Relaxed structures from a DFT study of these cases:
- atomic H on the Si-terminated IrSi(011) surface; axes b < a < c, 1.3 H atoms/nm²
- subsurface interstitial H under the Si-terminated IrSi(011) surface; axes b < a < c, 1.3 H atoms/nm²
- inward diffusion of H at the Si-terminated IrSi(011) surface; axes b < a < c, 1.3 H atoms/nm²
- outward diffusion of H at the Si-terminated IrSi(011) surface; axes b < a < c, 1.3 H atoms/nm²
- the transition state for diffusion of H into the Si-terminated IrSi(011) surface; axes b < a < c, 1.3 H atoms/nm²

They can include metastable forms, forms that only their symmetry keeps from distorting, and reference structures, such as a clean host or a free molecule. Many lattices were held, and may come from another functional. Learned potentials proposed many of the starting structures, and made any amorphous part.

A slab (1 H, 32 Ir and 32 Si atoms), relaxed in rev-vdW-DF2 with the first 20 atoms held:
65
Lattice="9.0045 0 0 -2.1388 8.7468 0 0 0 24.1" pbc="T T F"
Si 1.628 0.965 5.5
Si 7.384 2.563 5.5
Si 5.061 5.339 5.5
Si 1.812 6.936 5.5
Ir 3.87 0.513 6.288
Ir 8.356 0.492 6.288
Ir 2.784 4.865 6.288
Ir 7.303 4.887 6.288
Ir 0.675 2.987 6.55
Ir 5.194 3.008 6.55
Ir -0.377 7.381 6.55
Ir 4.108 7.36 6.55
Si 6.166 0.937 7.338
Si 2.918 2.535 7.338
Si 0.594 5.311 7.338
Si 6.351 6.908 7.338
Si 2.835 0.018 8.418
Si 8.591 1.615 8.418
Si 6.268 4.391 8.418
Si 3.02 5.989 8.418
Ir -0.494 3.926 9.239
Ir 3.987 3.914 9.164
Ir -1.576 8.291 9.214
Ir 2.947 8.3 9.236
Ir 1.892 2.024 9.454
Ir 6.398 2.061 9.456
Ir 0.83 6.431 9.461
Ir 5.329 6.397 9.459
Si 4.143 1.591 10.291
Si 1.803 4.336 10.259
Si -1.431 5.962 10.286
Si 5.249 8.724 10.263
Si 4.271 4.915 11.3
Si 0.87 0.594 11.359
Si 7.545 3.382 11.372
Si 1.948 7.774 11.357
Ir 0.762 2.91 12.184
Ir 5.305 2.93 12.241
Ir -0.279 7.294 12.227
Ir 4.169 7.291 12.154
Ir 7.671 1.016 12.385
Ir 3.173 1.06 12.408
Ir 2.109 5.39 12.362
Ir 6.613 5.436 12.427
H 5.023 5.994 13.019
Si 5.405 0.591 13.22
Si 3.08 3.371 13.245
Si -0.146 4.943 13.218
Si 6.551 7.783 13.273
Si -0.151 2.309 14.365
Si 5.663 3.985 14.423
Si 3.286 6.708 14.383
Si 0.089 8.381 14.385
Ir 1.014 6.21 15.04
Ir 6.587 1.831 15.07
Ir 2.167 1.943 15.105
Ir 5.607 6.31 15.187
Ir 4.465 0.001 15.311
Ir 3.445 4.448 15.334
Ir 7.906 4.371 15.308
Ir 0.023 0.073 15.369
Si 4.407 2.348 15.914
Si 1.146 3.936 15.895
Si -1.14 6.722 15.915
Si 4.58 8.311 15.919

A slab (1 H, 32 Ir and 32 Si atoms), relaxed in rev-vdW-DF2 with the first 20 atoms held:
65
Lattice="9.0045 0 0 -2.1388 8.7468 0 0 0 24.1" pbc="T T F"
Si 1.628 0.965 5.5
Si 7.384 2.563 5.5
Si 5.061 5.339 5.5
Si 1.812 6.936 5.5
Ir 3.87 0.513 6.288
Ir 8.356 0.492 6.288
Ir 2.784 4.865 6.288
Ir 7.303 4.887 6.288
Ir 0.675 2.987 6.55
Ir 5.194 3.008 6.55
Ir -0.377 7.381 6.55
Ir 4.108 7.36 6.55
Si 6.166 0.937 7.338
Si 2.918 2.535 7.338
Si 0.594 5.311 7.338
Si 6.351 6.908 7.338
Si 2.835 0.018 8.418
Si 8.591 1.615 8.418
Si 6.268 4.391 8.418
Si 3.02 5.989 8.418
Ir -0.493 3.93 9.226
Ir 3.994 3.912 9.194
Ir -1.57 8.285 9.224
Ir 2.939 8.307 9.212
Ir 1.884 2.034 9.452
Ir 6.41 2.053 9.462
Ir 0.842 6.426 9.457
Ir 5.318 6.404 9.458
Si 4.144 1.586 10.277
Si 1.805 4.345 10.273
Si -1.427 5.96 10.269
Si 5.241 8.717 10.268
Si 0.867 0.631 11.348
Si 4.271 4.961 11.322
Si 7.551 3.399 11.364
Si 1.983 7.78 11.355
Ir 0.771 2.924 12.2
Ir 5.287 2.959 12.209
Ir -0.285 7.329 12.175
Ir 4.193 7.293 12.202
Ir 7.654 1.048 12.376
Ir 3.19 1.062 12.392
Ir 2.098 5.418 12.385
Ir 6.631 5.44 12.395
Si 5.398 0.6 13.241
Si 3.075 3.37 13.228
Si -0.16 4.968 13.233
Si 6.569 7.811 13.218
H 5.128 6.028 13.327
Si -0.191 2.302 14.366
Si 5.633 3.943 14.412
Si 3.222 6.694 14.399
Si 0.07 8.353 14.363
Ir 6.563 1.811 15.108
Ir 2.126 1.923 15.066
Ir 0.981 6.192 15.095
Ir 5.551 6.295 15.101
Ir 8.991 0.045 15.339
Ir 3.407 4.417 15.326
Ir 7.86 4.362 15.313
Ir 2.285 8.738 15.327
Si 4.364 2.33 15.916
Si 1.108 3.909 15.895
Si -1.187 6.709 15.905
Si 4.545 8.29 15.917
